Relaxed crystal structures

FeRhBe2 (Fm-3m), relaxed in PBEsol:
{"group": "Fm-3m", "cell": {"a": 5.394}, "sites": [["Fe", "4a", 0, 0, 0], ["Rh", "4b", 0.5, 0.5, 0.5], ["Be", "8c", 0.25, 0.25, 0.25]]}

Fe2Rh3BeAl4 (P4/mmm), relaxed in r2SCAN:
{"group": "P4/mmm", "cell": {"a": 2.948, "c": 14.192}, "sites": [["Rh", "1a", 0, 0, 0], ["Rh", "2g", 0, 0, 0.2115], ["Fe", "2g", 0, 0, 0.421], ["Be", "1d", 0.5, 0.5, 0.5], ["Al", "2h", 0.5, 0.5, 0.1065], ["Al", "2h", 0.5, 0.5, 0.3186]]}

Fe2Rh3Be4Si (P4/mmm), relaxed in r2SCAN:
{"group": "P4/mmm", "cell": {"a": 2.821, "c": 13.157}, "sites": [["Rh", "1a", 0, 0, 0], ["Rh", "2g", 0, 0, 0.21], ["Fe", "2g", 0, 0, 0.4064], ["Si", "1d", 0.5, 0.5, 0.5], ["Be", "2h", 0.5, 0.5, 0.1018], ["Be", "2h", 0.5, 0.5, 0.3013]]}

FeRh7Be4Al4 (P-43m), relaxed in r2SCAN:
{"group": "P-43m", "cell": {"a": 5.767}, "sites": [["Fe", "1a", 0, 0, 0], ["Rh", "1b", 0.5, 0.5, 0.5], ["Rh", "3c", 0, 0.5, 0.5], ["Rh", "3d", 0.5, 0, 0], ["Be", "4e", 0.257, 0.257, 0.257], ["Al", "4e", 0.7461, 0.7461, 0.7461]]}

VRh2Be (Fm-3m), relaxed in PBEsol:
{"group": "Fm-3m", "cell": {"a": 5.778}, "sites": [["V", "4a", 0, 0, 0], ["Be", "4b", 0.5, 0.5, 0.5], ["Rh", "8c", 0.25, 0.25, 0.25]]}

Co2Rh3Be4 (I4/mmm), relaxed in r2SCAN:
{"group": "I4/mmm", "cell": {"a": 2.76, "c": 24.382}, "sites": [["Rh", "2a", 0, 0, 0], ["Rh", "4e", 0, 0, 0.1145], ["Co", "4e", 0, 0, 0.2232], ["Be", "4e", 0, 0, 0.4435], ["Be", "4e", 0, 0, 0.3326]]}

Co3Rh4Be3 (P4/mmm), relaxed in PBEsol:
{"group": "P4/mmm", "cell": {"a": 2.735, "c": 14.492}, "sites": [["Be", "1c", 0.5, 0.5, 0], ["Rh", "2g", 0, 0, 0.0948], ["Be", "2h", 0.5, 0.5, 0.1876], ["Rh", "2g", 0, 0, 0.2855], ["Co", "2h", 0.5, 0.5, 0.3994], ["Co", "1b", 0, 0, 0.5]]}

Co2Rh3Be2Al2 (I4/mmm), relaxed in r2SCAN:
{"group": "I4/mmm", "cell": {"a": 2.873, "c": 25.237}, "sites": [["Rh", "2a", 0, 0, 0], ["Rh", "4e", 0, 0, 0.1218], ["Co", "4e", 0, 0, 0.226], ["Al", "4e", 0, 0, 0.4382], ["Be", "4e", 0, 0, 0.3262]]}

Co2Rh4Be2Al3 (I4/mmm), relaxed in r2SCAN:
{"group": "I4/mmm", "cell": {"a": 2.896, "c": 31.187}, "sites": [["Al", "2a", 0, 0, 0], ["Rh", "4e", 0, 0, 0.4513], ["Al", "4e", 0, 0, 0.0989], ["Rh", "4e", 0, 0, 0.3533], ["Be", "4e", 0, 0, 0.1887], ["Co", "4e", 0, 0, 0.2691]]}

Co2Rh4Be3Al2 (I4/mmm), relaxed in r2SCAN:
{"group": "I4/mmm", "cell": {"a": 2.852, "c": 30.761}, "sites": [["Be", "2a", 0, 0, 0], ["Rh", "4e", 0, 0, 0.4556], ["Al", "4e", 0, 0, 0.0938], ["Rh", "4e", 0, 0, 0.3554], ["Be", "4e", 0, 0, 0.1869], ["Co", "4e", 0, 0, 0.2699]]}

Co2Rh4Be3Al2 (I4/mmm), relaxed in PBEsol:
{"group": "I4/mmm", "cell": {"a": 2.834, "c": 30.675}, "sites": [["Be", "2a", 0, 0, 0], ["Rh", "4e", 0, 0, 0.4557], ["Al", "4e", 0, 0, 0.094], ["Rh", "4e", 0, 0, 0.3549], ["Be", "4e", 0, 0, 0.1878], ["Co", "4e", 0, 0, 0.2707]]}

Co2Rh4Be3Al2 (I4mm), relaxed in r2SCAN:
{"group": "I4mm", "cell": {"a": 2.855, "c": 30.747}, "sites": [["Co", "2a", 0, 0, 0.02], ["Be", "2a", 0, 0, 0.5645], ["Rh", "2a", 0, 0, 0.1048], ["Be", "2a", 0, 0, 0.6482], ["Rh", "2a", 0, 0, 0.1942], ["Al", "2a", 0, 0, 0.7426], ["Rh", "2a", 0, 0, 0.294], ["Al", "2a", 0, 0, 0.8448], ["Rh", "2a", 0, 0, 0.3945], ["Be", "2a", 0, 0, 0.9374], ["Co", "2a", 0, 0, 0.4803]]}

Co2Rh4Be3Al2 (R-3m), relaxed in r2SCAN:
{"group": "R-3m", "cell": {"a": 3.98, "c": 27.897}, "sites": [["Be", "3a", 0, 0, 0], ["Rh", "6c", 0, 0, 0.0934], ["Co", "6c", 0, 0, 0.182], ["Al", "6c", 0, 0, 0.2728], ["Rh", "6c", 0, 0, 0.3632], ["Be", "6c", 0, 0, 0.4556]]}
